Relaxed structures from a DFT study of the reaction O-H* + Hf(OEt)4 → O-Hf(OEt)3* + EtOH (first ligand exchange) on α-cristobalite SiO2(101) with 4.9 single silanols per nm²

They can include metastable forms and reference structures, such as a clean host or a free molecule. Learned potentials proposed many of the starting structures, and made any amorphous part.

A molecule (C8H20HfO4), relaxed in r2SCAN+rVV10:
33
C8H20HfO4
Hf -0.311 0.607 0.244
C -1.085 1.779 -3.411
C -1.735 2.343 -2.162
O -1.265 1.705 -1.011
H -1.458 2.286 -4.303
H -0.002 1.907 -3.367
H -1.299 0.713 -3.503
H -1.532 3.418 -2.084
H -2.824 2.222 -2.217
C 1.318 -2.868 -0.698
C 1.715 -1.515 -1.255
O 0.935 -0.491 -0.71
H 0.27 -3.078 -0.92
H 1.448 -2.888 0.385
H 1.93 -3.66 -1.134
H 1.602 -1.507 -2.346
H 2.771 -1.312 -1.037
C 3.018 1.809 1.93
C 1.64 2.368 2.227
O 0.656 1.721 1.475
H 3.055 0.744 2.168
H 3.259 1.931 0.873
H 3.779 2.322 2.521
H 1.613 3.442 2.003
H 1.408 2.255 3.293
C -2.31 -2.775 1.427
C -2.459 -1.33 1.861
O -1.54 -0.508 1.205
H -2.48 -2.87 0.354
H -1.304 -3.137 1.648
H -3.029 -3.41 1.949
H -3.476 -0.976 1.648
H -2.308 -1.245 2.945

A slab (C8H36HfO68Si32), relaxed in r2SCAN+rVV10 with the first 40 atoms held:
145
Lattice="12.8567 0 0 -2.0524 12.6918 0 0 0 27.5" pbc="T T F"
H 7.08 2.814 6
H 3.353 5.987 6
H -0.375 9.16 6
H 8.755 12.333 6
H 1.73 0.184 6.474
H 10.859 3.357 6.474
H 7.132 6.53 6.474
H 3.405 9.703 6.474
O 5.86 1.102 7.332
O 2.133 4.275 7.332
O 11.262 7.448 7.332
O 7.535 10.621 7.332
Si 6.589 2.542 7.355
Si 2.862 5.715 7.355
Si -0.866 8.888 7.355
Si 8.264 12.061 7.355
Si 2.254 0.295 7.843
O 9.267 0.518 7.773
Si 11.383 3.467 7.843
O 5.539 3.691 7.773
Si 7.656 6.64 7.843
O 1.812 6.864 7.773
Si 3.929 9.813 7.843
O 10.941 10.037 7.773
O 0 2.816 7.898
O 9.129 5.989 7.898
O 5.402 9.162 7.898
O 1.675 12.335 7.898
Si 5.232 0.017 8.345
O 2.383 1.84 8.29
Si 1.505 3.19 8.345
O 11.512 5.013 8.29
Si 10.634 6.363 8.345
O 7.785 8.186 8.29
Si 6.907 9.536 8.345
O 4.058 11.358 8.29
O 7.806 2.577 8.414
O 4.078 5.75 8.414
O 0.351 8.923 8.414
O 9.481 12.096 8.414
Si 1.646 8.06 8.838
Si 9.107 1.72 8.852
O 10.407 2.676 8.864
Si 5.378 4.897 8.86
O 6.683 5.847 8.86
O 2.947 9.019 8.866
Si 10.783 11.239 8.852
O -0.773 12.195 8.862
O 5.227 0.637 9.835
O 1.539 3.842 9.818
O 10.63 7.003 9.828
O 6.948 10.165 9.83
O 1.405 7.408 10.292
O 8.934 1.143 10.354
O 5.192 4.379 10.379
O 10.622 10.666 10.354
O 0.081 2.191 11.226
O 5.458 8.527 11.241
Si 4.589 0.479 11.304
Si 0.864 3.609 11.259
O 9.177 5.384 11.295
Si 9.978 6.792 11.287
Si 6.281 9.915 11.272
O 1.702 11.788 11.396
O 3.637 1.731 11.626
O -0.166 4.811 11.58
O 8.985 8.018 11.634
O 5.277 11.149 11.587
Si 1.921 7.644 11.799
Si 9.428 1.382 11.879
Si 5.655 4.609 11.919
Si -1.761 10.901 11.886
O 3.388 7.017 12.008
O 10.898 0.781 12.143
O 2.07 9.23 12.062
O 9.497 2.948 12.243
O 7.11 3.95 12.158
O -0.305 10.26 12.169
O -1.62 12.471 12.232
O 5.793 6.169 12.331
O 5.803 0.461 12.376
Si 12.451 1.15 12.373
O 2 3.633 12.404
Si 8.658 4.321 12.408
O 11.156 6.796 12.394
Si 4.886 7.51 12.38
O 7.414 9.936 12.424
Si 1.259 10.587 12.376
Si -0.387 5.924 12.737
Si 5.067 12.296 12.696
O 8.391 0.578 12.838
Si 3.346 2.823 12.801
O 0.883 6.928 12.809
Si 8.782 9.137 12.796
O 10.017 10.177 12.839
O 4.587 3.86 12.871
O -0.169 1.823 13.837
O 5.001 8.239 13.815
O 8.837 4.933 13.9
O 1.673 10.942 13.921
O 4.775 11.532 14.141
H 0.728 1.749 14.197
O 3.025 2.112 14.208
H 6.329 2.158 14.213
H 9.738 5.089 14.209
O -0.699 5.205 14.162
H -0.345 4.32 14.301
O 8.688 8.493 14.274
H 4.234 8.687 14.277
H 5.25 10.695 14.262
H 8.046 7.792 14.419
H 2.049 10.088 14.356
H 3.745 1.581 14.652
H 2.62 6.887 15.045
H -0.433 12.277 15.018
C 6.011 1.982 15.247
O 3.189 9.526 15.236
O 5.116 0.873 15.273
H 1.163 7.759 15.538
H 5.452 2.871 15.56
H 7.824 0.943 15.811
Hf 3.082 11.629 15.767
C 2.148 7.424 15.871
H 6.907 11.225 15.982
C 7.222 1.794 16.136
H 7.845 2.69 16.088
C -0.698 12.331 16.076
H -1.775 12.173 16.17
C 2.995 8.597 16.313
H 6.182 9.631 16.286
H 1.595 0.639 16.443
H -0.183 10.279 16.486
H 3.982 8.252 16.648
H 2.008 6.723 16.696
C 6.618 10.515 16.76
O 1.454 11.474 16.766
C 0.068 11.282 16.86
O 4.432 11.486 17.098
H 6.923 1.628 17.172
H 2.523 9.109 17.159
H 7.527 10.202 17.278
C 5.634 11.144 17.73
H -0.219 11.314 17.918
H 6.067 12.048 18.174
H 5.415 10.45 18.551

A slab (C8H36HfO68Si32), relaxed in r2SCAN+rVV10 with the first 40 atoms held:
145
Lattice="12.8567 0 0 -2.0524 12.6918 0 0 0 27.5" pbc="T T F"
H 7.08 2.814 6
H 3.353 5.987 6
H -0.375 9.16 6
H 8.755 12.333 6
H 1.73 0.184 6.474
H 10.859 3.357 6.474
H 7.132 6.53 6.474
H 3.405 9.703 6.474
O 5.86 1.102 7.332
O 2.133 4.275 7.332
O 11.262 7.448 7.332
O 7.535 10.621 7.332
Si 6.589 2.542 7.355
Si 2.862 5.715 7.355
Si -0.866 8.888 7.355
Si 8.264 12.061 7.355
Si 2.254 0.295 7.843
O 9.267 0.518 7.773
Si 11.383 3.467 7.843
O 5.539 3.691 7.773
Si 7.656 6.64 7.843
O 1.812 6.864 7.773
Si 3.929 9.813 7.843
O 10.941 10.037 7.773
O 0 2.816 7.898
O 9.129 5.989 7.898
O 5.402 9.162 7.898
O 1.675 12.335 7.898
Si 5.232 0.017 8.345
O 2.383 1.84 8.29
Si 1.505 3.19 8.345
O 11.512 5.013 8.29
Si 10.634 6.363 8.345
O 7.785 8.186 8.29
Si 6.907 9.536 8.345
O 4.058 11.358 8.29
O 7.806 2.577 8.414
O 4.078 5.75 8.414
O 0.351 8.923 8.414
O 9.481 12.096 8.414
Si 1.646 8.06 8.837
Si 9.108 1.72 8.852
O 10.407 2.677 8.864
Si 5.377 4.896 8.861
O 6.683 5.846 8.861
O 2.947 9.02 8.867
Si 10.783 11.239 8.852
O -0.772 12.195 8.862
O 5.228 0.639 9.834
O 1.539 3.851 9.813
O 10.634 7.001 9.829
O 6.94 10.166 9.831
O 1.404 7.403 10.289
O 8.941 1.143 10.355
O 5.19 4.38 10.382
O 10.621 10.666 10.353
O 0.091 2.192 11.219
O 5.462 8.518 11.242
Si 4.596 0.482 11.306
Si 0.862 3.616 11.251
O 9.174 5.383 11.292
Si 9.978 6.789 11.286
Si 6.281 9.91 11.277
O 1.708 11.79 11.397
O 3.639 1.73 11.628
O -0.173 4.812 11.574
O 8.988 8.017 11.63
O 5.272 11.135 11.612
Si 1.919 7.639 11.796
Si 9.433 1.383 11.883
Si 5.653 4.605 11.923
Si -1.76 10.901 11.884
O 3.386 7.013 12.009
O 2.069 9.226 12.052
O 10.907 0.793 12.153
O 9.495 2.949 12.247
O 7.109 3.949 12.16
O -0.303 10.259 12.162
O -1.617 12.471 12.227
O 5.787 6.163 12.339
O 5.814 0.465 12.371
Si 12.462 1.155 12.371
O 2.004 3.651 12.39
Si 8.656 4.322 12.408
O 11.151 6.79 12.399
Si 4.883 7.507 12.381
O 7.419 9.931 12.423
Si 1.261 10.584 12.364
Si -0.389 5.921 12.737
Si 5.071 12.296 12.709
O 8.401 0.573 12.839
Si 3.338 2.827 12.797
O 0.88 6.927 12.808
Si 8.787 9.134 12.794
O 10.021 10.176 12.839
O 4.591 3.85 12.88
O -0.139 1.831 13.831
O 4.996 8.242 13.813
O 8.834 4.941 13.897
O 1.681 10.927 13.912
H 0.776 1.804 14.153
O 2.988 2.12 14.2
H 6.215 2.218 14.242
H 9.735 5.097 14.207
O -0.691 5.197 14.161
O 4.78 11.551 14.168
H -0.347 4.306 14.292
O 8.697 8.485 14.27
H 4.232 8.677 14.284
H 2.033 10.07 14.338
H 5.223 10.695 14.268
H 8.069 7.771 14.412
H 3.719 1.593 14.645
H 2.585 6.902 15.078
H -0.559 12.204 15.127
O 5.022 0.841 15.208
C 6.074 1.806 15.248
O 3.198 9.525 15.269
H 7.012 1.311 15.531
H 1.152 7.792 15.608
H -0.779 10.509 15.577
Hf 3.023 11.611 15.776
H 4.837 3.43 15.937
C 2.138 7.44 15.917
C -0.84 11.536 15.944
C 5.757 2.918 16.224
H 6.568 3.65 16.231
H -1.877 11.741 16.217
C 3.014 8.595 16.348
H 2.004 6.734 16.74
H 4.001 8.236 16.661
H 6.417 11.787 16.663
O 1.42 11.514 16.809
O 4.415 11.645 17.081
C 0.075 11.743 17.136
H 5.633 2.52 17.233
H 2.565 9.111 17.206
H 2.029 0.077 17.512
C 5.744 11.679 17.526
H 7.798 1.086 18.021
H 5.98 10.722 18.006
H -0.208 11.069 17.953
C 8.014 0.129 18.499
H 9.049 0.141 18.845
H 7.358 0.021 19.364

A slab (C8H36HfO68Si32), relaxed in r2SCAN+rVV10 with the first 40 atoms held:
145
Lattice="12.8567 0 0 -2.0524 12.6918 0 0 0 27.5" pbc="T T F"
H 7.08 2.814 6
H 3.353 5.987 6
H -0.375 9.16 6
H 8.755 12.333 6
H 1.73 0.184 6.474
H 10.859 3.357 6.474
H 7.132 6.53 6.474
H 3.405 9.703 6.474
O 5.86 1.102 7.332
O 2.133 4.275 7.332
O 11.262 7.448 7.332
O 7.535 10.621 7.332
Si 6.589 2.542 7.355
Si 2.862 5.715 7.355
Si -0.866 8.888 7.355
Si 8.264 12.061 7.355
Si 2.254 0.295 7.843
O 9.267 0.518 7.773
Si 11.383 3.467 7.843
O 5.539 3.691 7.773
Si 7.656 6.64 7.843
O 1.812 6.864 7.773
Si 3.929 9.813 7.843
O 10.941 10.037 7.773
O 0 2.816 7.898
O 9.129 5.989 7.898
O 5.402 9.162 7.898
O 1.675 12.335 7.898
Si 5.232 0.017 8.345
O 2.383 1.84 8.29
Si 1.505 3.19 8.345
O 11.512 5.013 8.29
Si 10.634 6.363 8.345
O 7.785 8.186 8.29
Si 6.907 9.536 8.345
O 4.058 11.358 8.29
O 7.806 2.577 8.414
O 4.078 5.75 8.414
O 0.351 8.923 8.414
O 9.481 12.096 8.414
Si 5.377 4.888 8.849
Si 9.107 1.72 8.854
O 10.406 2.678 8.864
O 6.677 5.849 8.864
Si 1.653 8.069 8.85
O 2.956 9.021 8.864
Si 10.782 11.238 8.854
O -0.776 12.196 8.863
O 5.216 0.681 9.813
O 1.517 3.852 9.81
O 10.651 6.998 9.828
O 6.912 10.178 9.828
O 5.19 4.274 10.33
O 8.941 1.145 10.359
O 1.475 7.51 10.359
O 10.602 10.655 10.351
O 0.054 2.192 11.227
Si 0.837 3.61 11.245
O 1.751 11.691 11.225
Si 4.543 0.44 11.261
O 9.16 5.371 11.256
Si 9.97 6.774 11.268
O 5.453 8.546 11.272
Si 6.25 9.955 11.278
O 3.527 1.64 11.628
O -0.191 4.818 11.562
O 8.97 7.999 11.595
O 5.242 11.168 11.626
Si 9.413 1.377 11.894
Si 5.648 4.504 11.864
Si 1.928 7.712 11.898
Si 11.091 10.883 11.883
O 7.12 3.902 12.148
O -0.299 10.277 12.145
O 10.878 0.778 12.188
O 5.779 6.083 12.167
O 3.399 7.112 12.19
O -1.662 12.455 12.227
O 5.752 0.498 12.341
O 9.513 2.947 12.251
O 2.036 9.264 12.341
Si 12.437 1.147 12.382
O 1.992 3.655 12.367
Si 8.659 4.31 12.381
O 11.123 6.784 12.406
Si 4.965 7.456 12.374
O 7.42 9.982 12.397
Si 1.245 10.703 12.426
Si -0.406 5.917 12.732
Si 8.749 9.125 12.741
Si 5 12.335 12.718
O 8.351 0.596 12.843
Si 3.294 2.776 12.776
O 4.588 3.759 12.825
O 0.868 6.914 12.831
O 10.022 10.113 12.834
O -0.136 1.822 13.837
O 1.587 11.381 13.812
O 8.88 4.975 13.855
O 5.247 8.04 13.866
H 0.79 1.81 14.133
O -0.728 5.181 14.15
H 6.178 8.097 14.124
O 2.905 2.143 14.201
H 9.786 4.928 14.191
O 8.393 8.403 14.162
O 4.616 11.673 14.177
H -0.334 4.313 14.299
H 8.801 7.549 14.339
H 2.588 9.153 14.264
H 6.252 2.07 14.492
H 5.257 11.107 14.625
H 3.601 1.61 14.702
H -0.943 11.979 14.918
O 2.875 9.428 15.149
H -0.948 10.256 15.3
O 4.815 0.924 15.42
H 0.937 7.529 15.43
C 5.798 1.945 15.484
Hf 2.589 11.634 15.589
H 5.29 2.889 15.718
H 3.453 7.52 15.664
C -1.169 11.249 15.697
H 10.619 11.3 15.92
C 2.837 8.321 16.077
H 5.759 9.478 16.069
H 6.608 11.052 16.079
H 7.439 0.773 16.26
C 1.418 7.878 16.346
C 6.871 1.668 16.515
H 7.561 2.514 16.561
C 6.172 10.266 16.706
O 1.028 11.471 16.689
H 0.835 8.701 16.762
O 3.979 11.266 16.905
C -0.347 11.528 16.942
H 3.315 8.701 16.979
H 1.416 7.051 17.059
H 6.992 9.834 17.283
H -0.594 12.522 17.34
H 6.43 1.52 17.503
C 5.089 10.829 17.616
H -0.591 10.801 17.728
H 5.499 11.664 18.202
H 4.787 10.058 18.34

A slab (C8H36HfO68Si32), relaxed in r2SCAN+rVV10 with the first 40 atoms held:
145
Lattice="12.8567 0 0 -2.0524 12.6918 0 0 0 27.5" pbc="T T F"
H 7.08 2.814 6
H 3.353 5.987 6
H -0.375 9.16 6
H 8.755 12.333 6
H 1.73 0.184 6.474
H 10.859 3.357 6.474
H 7.132 6.53 6.474
H 3.405 9.703 6.474
O 5.86 1.102 7.332
O 2.133 4.275 7.332
O 11.262 7.448 7.332
O 7.535 10.621 7.332
Si 6.589 2.542 7.355
Si 2.862 5.715 7.355
Si -0.866 8.888 7.355
Si 8.264 12.061 7.355
Si 2.254 0.294 7.843
O 9.266 0.518 7.774
Si 11.383 3.467 7.843
O 5.539 3.691 7.774
Si 7.656 6.64 7.843
O 1.812 6.864 7.774
Si 3.929 9.813 7.843
O 10.942 10.037 7.774
O 0 2.816 7.898
O 9.129 5.989 7.898
O 5.402 9.162 7.898
O 1.675 12.335 7.898
Si 5.232 0.017 8.345
O 2.383 1.84 8.29
Si 1.505 3.19 8.345
O 11.512 5.013 8.29
Si 10.634 6.363 8.345
O 7.785 8.186 8.29
Si 6.907 9.536 8.345
O 4.058 11.358 8.29
O 7.806 2.577 8.414
O 4.078 5.75 8.414
O 0.351 8.923 8.414
O 9.48 12.096 8.414
Si 9.11 1.722 8.847
Si 10.773 11.236 8.848
O 10.408 2.68 8.863
Si 5.377 4.891 8.851
O 6.679 5.848 8.864
Si 1.65 8.065 8.856
O 2.954 9.019 8.864
O -0.775 12.186 8.866
O 5.25 0.636 9.837
O 1.542 3.826 9.826
O 10.673 7.019 9.817
O 6.912 10.165 9.834
O 8.956 1.15 10.349
O 5.195 4.296 10.342
O 10.5 10.655 10.327
O 1.467 7.496 10.359
O 0.136 2.131 11.248
O 9.213 5.344 11.195
Si 4.58 0.389 11.287
Si 0.9 3.56 11.277
Si 10.002 6.756 11.252
O 5.477 8.531 11.305
Si 6.274 9.937 11.295
O 1.744 11.669 11.255
O 3.59 1.613 11.633
O -0.138 4.753 11.615
O 8.976 7.95 11.604
O 5.281 11.159 11.656
Si 11.064 10.818 11.835
Si 9.461 1.384 11.869
Si 5.687 4.514 11.869
Si 1.938 7.694 11.898
O -0.333 10.152 11.912
O 10.917 0.756 12.145
O 7.169 3.912 12.105
O 3.408 7.077 12.143
O 9.572 2.951 12.241
O 5.799 6.083 12.221
O -1.636 12.374 12.233
Si 8.71 4.311 12.342
O 2.041 9.251 12.31
Si 1.159 10.612 12.348
O 5.754 0.402 12.411
Si 12.482 1.079 12.378
O 2.056 3.589 12.406
O 11.157 6.747 12.384
Si 4.955 7.447 12.4
O 7.455 9.956 12.404
Si -0.376 5.889 12.745
Si 5.07 12.329 12.748
O 8.389 0.632 12.817
Si 3.379 2.734 12.792
O 4.662 3.728 12.84
O 0.89 6.888 12.839
Si 8.763 9.071 12.754
O 10.047 10.049 12.838
O -0.12 1.731 13.85
O 8.932 5.013 13.801
O 1.17 11.317 13.787
O 5.15 8.035 13.901
H 9.841 4.975 14.133
H 0.787 1.663 14.182
O 3.056 2.073 14.227
O -0.735 5.178 14.17
H 6.062 8.164 14.193
O 8.419 8.346 14.173
H 6.853 2.545 14.333
H -0.335 4.318 14.341
H 8.726 7.439 14.283
O 4.897 11.699 14.257
H 1.664 10.917 14.546
H 3.741 1.528 14.681
H 5.716 11.548 14.769
H 2.602 8.56 14.956
C 6.96 2.566 15.418
O 5.119 0.996 15.655
H 7.719 1.831 15.703
H 7.321 3.556 15.703
H 4.896 3.03 15.809
O 2.61 10.439 15.774
C 2.5 9.031 15.938
C 5.631 2.264 16.076
H 1.496 8.81 16.318
Hf 3.739 11.946 16.331
H 4.555 8.709 16.472
O 5.672 11.685 16.639
H 7.753 10.031 16.801
C 3.562 8.503 16.877
H 3.467 7.422 16.993
H 5.726 2.271 17.171
H 7.329 12.371 17.62
C 7.24 10.224 17.745
C 6.573 11.584 17.723
H 3.477 8.967 17.863
H 6.502 9.436 17.904
O 3.277 12.108 18.18
H 0.614 11.869 18.326
H 7.976 10.172 18.551
H 1.351 10.309 18.71
H 6.033 11.763 18.661
C 1.184 11.322 19.079
C 2.507 12.015 19.346
H 4.386 0.334 19.736
H 0.588 11.264 19.992
H 3.077 11.467 20.106

A slab (C6H30HfO67Si32), relaxed in r2SCAN+rVV10 with the first 40 atoms held:
136
Lattice="12.8567 0 0 -2.0524 12.6918 0 0 0 27.5" pbc="T T F"
H 7.08 2.814 6
H 3.353 5.987 6
H -0.375 9.16 6
H 8.755 12.333 6
H 1.73 0.184 6.474
H 10.859 3.357 6.474
H 7.132 6.53 6.474
H 3.405 9.703 6.474
O 5.86 1.102 7.332
O 2.133 4.275 7.332
O 11.262 7.448 7.332
O 7.535 10.621 7.332
Si 6.589 2.542 7.355
Si 2.862 5.715 7.355
Si -0.866 8.888 7.355
Si 8.264 12.061 7.355
Si 2.254 0.295 7.843
O 9.267 0.518 7.773
Si 11.383 3.467 7.843
O 5.539 3.691 7.773
Si 7.656 6.64 7.843
O 1.812 6.864 7.773
Si 3.929 9.813 7.843
O 10.941 10.037 7.773
O 0 2.816 7.898
O 9.129 5.989 7.898
O 5.402 9.162 7.898
O 1.675 12.335 7.898
Si 5.232 0.017 8.345
O 2.383 1.84 8.29
Si 1.505 3.19 8.345
O 11.512 5.013 8.29
Si 10.634 6.363 8.345
O 7.785 8.186 8.29
Si 6.907 9.536 8.345
O 4.058 11.358 8.29
O 7.806 2.577 8.414
O 4.078 5.75 8.414
O 0.351 8.923 8.414
O 9.481 12.096 8.414
Si 9.107 1.72 8.853
O 10.407 2.677 8.864
Si 5.379 4.892 8.851
O 6.68 5.849 8.863
Si 1.651 8.062 8.85
O 2.951 9.021 8.863
Si 10.78 11.237 8.852
O -0.776 12.195 8.863
O 5.223 0.687 9.812
O 1.521 3.835 9.821
O 10.657 7.003 9.825
O 6.909 10.183 9.826
O 5.202 4.311 10.349
O 1.47 7.451 10.334
O 10.585 10.656 10.347
O 8.939 1.144 10.357
O 1.732 11.725 11.228
Si 4.553 0.455 11.26
O 0.073 2.181 11.256
Si 0.853 3.602 11.265
O 9.194 5.355 11.251
Si 9.986 6.769 11.267
O 5.47 8.531 11.263
Si 6.261 9.941 11.28
O 3.553 1.662 11.64
O -0.169 4.812 11.592
O 8.971 7.98 11.597
O 5.244 11.141 11.653
Si 9.421 1.366 11.889
Si 5.675 4.537 11.881
Si 1.945 7.695 11.863
Si 11.089 10.863 11.874
O 7.142 3.917 12.149
O 3.412 7.077 12.138
O -0.301 10.24 12.096
O 10.885 0.757 12.168
O 5.808 6.106 12.233
O 2.075 9.267 12.173
O -1.65 12.431 12.238
O 5.76 0.491 12.344
O 9.526 2.933 12.256
Si 12.442 1.121 12.389
O 2.007 3.642 12.393
Si 8.687 4.305 12.382
O 11.141 6.791 12.399
Si 4.956 7.469 12.382
O 7.435 9.969 12.393
Si 1.248 10.646 12.352
Si -0.385 5.935 12.741
Si 8.756 9.104 12.746
Si 5.01 12.324 12.726
O 8.356 0.589 12.837
Si 3.331 2.796 12.789
O 4.619 3.781 12.84
O 0.885 6.933 12.824
O 10.033 10.09 12.834
O 1.553 11.264 13.788
O -0.159 1.773 13.86
O 8.913 4.972 13.854
O 5.167 8.116 13.86
H 0.757 1.758 14.177
O 2.991 2.162 14.231
H 9.823 4.941 14.182
O -0.727 5.222 14.166
H 6.076 8.129 14.189
O 8.41 8.386 14.168
O 4.606 11.7 14.195
H 8.788 7.515 14.328
H 6.334 2.099 14.402
H -0.281 4.393 14.369
H 4.963 10.864 14.527
H 3.722 1.752 14.767
H 2.75 8.018 15.097
H -1.214 11.836 15.108
H -0.792 10.134 15.322
Hf 2.506 11.737 15.441
O 5.003 0.979 15.503
C 6.124 1.855 15.45
H 7.005 1.34 15.849
H 4.983 3.645 15.819
C -1.181 11.019 15.831
H 1.429 8.756 16.027
C 2.391 8.241 16.103
C 5.853 3.125 16.226
H 6.713 3.795 16.156
O 3.641 10.314 16.156
H 10.656 10.808 16.156
H 2.226 7.296 16.626
O 1.012 11.658 16.619
C 3.401 9.098 16.84
H 4.353 8.563 16.928
C -0.31 11.389 17.015
H 5.665 2.905 17.278
H -0.71 12.276 17.52
H -0.297 10.575 17.75
H 3.049 9.318 17.856

A slab (C6H30HfO67Si32), relaxed in r2SCAN+rVV10 with the first 40 atoms held:
136
Lattice="12.8567 0 0 -2.0524 12.6918 0 0 0 27.5" pbc="T T F"
H 7.08 2.814 6
H 3.353 5.987 6
H -0.375 9.16 6
H 8.755 12.333 6
H 1.73 0.184 6.474
H 10.859 3.357 6.474
H 7.132 6.53 6.474
H 3.405 9.703 6.474
O 5.86 1.102 7.332
O 2.133 4.275 7.332
O 11.262 7.448 7.332
O 7.535 10.621 7.332
Si 6.589 2.542 7.355
Si 2.862 5.715 7.355
Si -0.866 8.888 7.355
Si 8.264 12.061 7.355
Si 2.254 0.295 7.843
O 9.267 0.518 7.773
Si 11.383 3.467 7.843
O 5.539 3.691 7.773
Si 7.656 6.64 7.843
O 1.812 6.864 7.773
Si 3.929 9.813 7.843
O 10.941 10.037 7.773
O 0 2.816 7.898
O 9.129 5.989 7.898
O 5.402 9.162 7.898
O 1.675 12.335 7.898
Si 5.232 0.017 8.345
O 2.383 1.84 8.29
Si 1.505 3.19 8.345
O 11.512 5.013 8.29
Si 10.634 6.363 8.345
O 7.785 8.186 8.29
Si 6.907 9.536 8.345
O 4.058 11.358 8.29
O 7.806 2.577 8.414
O 4.078 5.75 8.414
O 0.351 8.923 8.414
O 9.481 12.096 8.414
Si 9.107 1.72 8.853
O 10.407 2.677 8.864
Si 5.378 4.892 8.852
O 6.68 5.849 8.863
Si 1.651 8.062 8.85
O 2.951 9.021 8.863
Si 10.78 11.237 8.853
O -0.776 12.194 8.863
O 5.222 0.687 9.812
O 1.521 3.838 9.819
O 10.657 7.004 9.824
O 6.91 10.183 9.826
O 5.201 4.311 10.349
O 1.47 7.45 10.333
O 10.585 10.658 10.348
O 8.94 1.143 10.357
O 1.727 11.732 11.235
Si 4.551 0.462 11.261
O 0.071 2.187 11.254
Si 0.851 3.607 11.262
O 9.189 5.362 11.251
Si 9.984 6.774 11.266
O 5.464 8.536 11.263
Si 6.259 9.944 11.279
O 3.552 1.67 11.638
O -0.171 4.818 11.586
O 8.973 7.988 11.594
O 5.243 11.149 11.647
Si 9.42 1.371 11.889
Si 5.672 4.54 11.882
Si 1.942 7.698 11.863
Si 11.086 10.869 11.876
O 3.409 7.082 12.143
O -0.304 10.245 12.1
O 10.884 0.764 12.174
O 7.139 3.921 12.152
O 5.805 6.11 12.23
O 2.071 9.27 12.168
O -1.653 12.438 12.237
O 5.758 0.499 12.345
O 9.524 2.939 12.252
Si 12.441 1.129 12.39
O 2.004 3.649 12.39
Si 8.684 4.31 12.382
O 11.138 6.793 12.401
Si 4.953 7.472 12.382
O 7.431 9.972 12.394
Si 1.245 10.649 12.355
Si -0.387 5.937 12.739
Si 8.754 9.11 12.745
Si 5.008 12.329 12.721
O 8.354 0.595 12.838
Si 3.327 2.802 12.789
O 4.615 3.786 12.842
O 0.88 6.938 12.824
O 10.029 10.099 12.835
O 1.553 11.26 13.793
O -0.154 1.783 13.859
O 8.915 4.974 13.855
O 5.169 8.119 13.86
H 0.765 1.775 14.167
O 2.977 2.165 14.227
H 9.827 4.948 14.176
O -0.727 5.216 14.161
H 6.08 8.132 14.185
O 8.409 8.389 14.165
O 4.604 11.702 14.189
H -0.298 4.374 14.348
H 8.79 7.519 14.326
H 4.972 10.87 14.521
H 6.504 1.962 14.555
H 3.701 1.732 14.756
H 2.734 8.043 15.078
H -1.204 11.884 15.157
H -0.823 10.164 15.296
Hf 2.508 11.722 15.448
O 4.968 0.971 15.508
C 6.043 1.898 15.548
H 5.628 2.887 15.771
C -1.186 11.036 15.845
H 1.429 8.763 16.045
C 2.391 8.245 16.094
O 3.658 10.309 16.158
H 10.648 10.835 16.17
H 7.502 0.533 16.359
C 7.072 1.51 16.587
H 7.884 2.241 16.606
H 2.234 7.29 16.599
O 1.022 11.608 16.634
C 3.416 9.086 16.831
H 4.364 8.543 16.902
C -0.295 11.334 17.036
H 6.619 1.47 17.579
H -0.678 12.198 17.592
H -0.282 10.481 17.726
H 3.076 9.297 17.853
